Relaxed crystal structures

Ca2SCl2 (P-3m1), relaxed in r2SCAN+rVV10:
{"group": "P-3m1", "cell": {"a": 4.052, "c": 8.941}, "sites": [["Ca", "2d", "1/3", "2/3", 0.1831], ["S", "1a", 0, 0, 0], ["Cl", "2d", "1/3", "2/3", 0.6607]]}

Ca2OCl2 (P-3m1), relaxed in r2SCAN+rVV10:
{"group": "P-3m1", "cell": {"a": 3.681, "c": 8.871}, "sites": [["Ca", "2d", "1/3", "2/3", 0.1489], ["O", "1a", 0, 0, 0], ["Cl", "2d", "1/3", "2/3", 0.6718]]}

Mg2OF2 (P-3m1), relaxed in r2SCAN+rVV10:
{"group": "P-3m1", "cell": {"a": 3.02, "c": 6.551}, "sites": [["Mg", "2d", "1/3", "2/3", 0.1847], ["O", "1a", 0, 0, 0], ["F", "2d", "1/3", "2/3", 0.6728]]}

Ca(SH)2 (P-3m1), relaxed in r2SCAN+rVV10:
{"group": "P-3m1", "cell": {"a": 4.339, "c": 5.82}, "sites": [["Ca", "1a", 0, 0, 0], ["S", "2d", "1/3", "2/3", 0.2301], ["H", "2d", "1/3", "2/3", 0.4609]]}

Mg2H2O (P-3m1), relaxed in r2SCAN+rVV10:
{"group": "P-3m1", "cell": {"a": 2.987, "c": 6.418}, "sites": [["Mg", "2d", "1/3", "2/3", 0.1899], ["O", "1a", 0, 0, 0], ["H", "2d", "1/3", "2/3", 0.6673]]}

Ca2H2O (P-3m1), relaxed in r2SCAN+rVV10:
{"group": "P-3m1", "cell": {"a": 3.56, "c": 5.891}, "sites": [["Ca", "2d", "1/3", "2/3", 0.2251], ["O", "1a", 0, 0, 0], ["H", "2d", "1/3", "2/3", 0.6251]]}
